Relaxed point defects in Pd7Au5 (C2/m)

Each is one defect in a periodic cell, named by the atoms that it adds and removes. Nearby atoms may have rearranged, and its site needn't be the most stable one. Unless it was free, the lattice is the bulk crystal's, which may come from another functional.

One interstitial Ni atom (Au35NiPd49, net moment 3.9 μB), relaxed in r2SCAN with the lattice free:
85
Lattice="-4.9293 0 9.3526 -7.3189 -9.9731 -0.0058 -9.8586 -19.9462 18.7052" pbc="T T T"
Au -5.646 -7.068 2.367
Pd -3.266 -2.857 2.352
Ni -8.491 -9.975 3.242
Pd -7.33 -7.162 4.633
Au -9.747 -14.254 4.664
Au -9.806 -11.452 4.74
Pd -4.893 -5.686 4.68
Pd -7.047 -9.975 5.012
Pd -8.974 -12.839 7.024
Pd -8.967 -9.975 7.036
Pd -4.075 -7.112 6.998
Au -6.521 -5.669 6.964
Pd -4.065 -4.295 6.95
Pd -4.096 -1.409 7.007
Au -6.503 -8.452 7.112
Pd -4.852 -2.942 9.178
Pd -12.228 -15.708 9.318
Au -9.795 -14.289 9.304
Au -9.844 -11.394 9.344
Au -9.844 -8.555 9.344
Pd -12.24 -18.526 9.376
Au -7.354 -12.849 9.431
Au -7.35 -9.975 9.412
Au -7.354 -7.101 9.431
Au -7.307 -4.252 9.392
Pd -13.019 -11.85 11.38
Pd -13.083 -19.948 11.702
Au -10.654 -18.526 11.719
Pd -13.074 -17.155 11.698
Au -10.624 -15.708 11.706
Pd -13.057 -14.429 11.701
Pd -8.178 -14.254 11.713
Au -10.576 -12.881 11.719
Pd -8.219 -11.378 11.71
Pd -8.219 -8.572 11.71
Pd -8.178 -5.696 11.713
Au -10.773 -9.975 11.79
Au -14.687 -22.809 14.011
Pd -12.262 -21.364 14.005
Au -14.703 -19.948 14.014
Pd -12.262 -18.531 14.005
Au -14.687 -17.087 14.011
Pd -9.828 -17.097 14.025
Pd -12.246 -15.682 14.009
Pd -9.823 -14.263 14.032
Pd -12.259 -12.788 13.986
Pd -9.774 -11.445 14.046
Pd -9.774 -8.505 14.046
Pd -13.894 -24.21 16.343
Pd -13.929 -21.366 16.314
Au -11.449 -19.948 16.298
Pd -13.929 -18.53 16.314
Au -11.456 -17.109 16.29
Pd -13.894 -15.686 16.343
Pd -8.995 -15.655 16.303
Au -11.45 -14.281 16.317
Pd -9.081 -9.975 16.335
Pd -9.004 -12.837 16.351
Au -11.433 -11.498 16.465
Pd -9.781 -17.007 18.53
Au -14.795 -19.948 18.606
Au -14.725 -25.607 18.657
Pd -17.157 -24.188 18.67
Au -14.745 -22.781 18.654
Pd -17.169 -21.37 18.729
Au -12.296 -21.366 18.654
Pd -9.879 -19.948 18.724
Au -12.296 -18.53 18.654
Au -14.745 -17.115 18.654
Au -12.236 -15.698 18.745
Pd -17.948 -28.046 20.732
Pd -13.211 -19.948 20.953
Pd -17.986 -25.467 21.053
Au -15.553 -24.188 21.058
Pd -18.004 -22.74 21.05
Au -15.584 -21.37 21.071
Pd -13.124 -17.093 21.057
Au -19.664 -28.444 23.446
Au -19.605 -25.641 23.37
Pd -17.175 -24.214 23.362
Pd -14.757 -22.798 23.377
Pd -14.738 -19.948 23.373
Au -16.386 -22.787 25.643
Pd -18.832 -27.056 25.73
Pd -13.955 -18.541 25.712
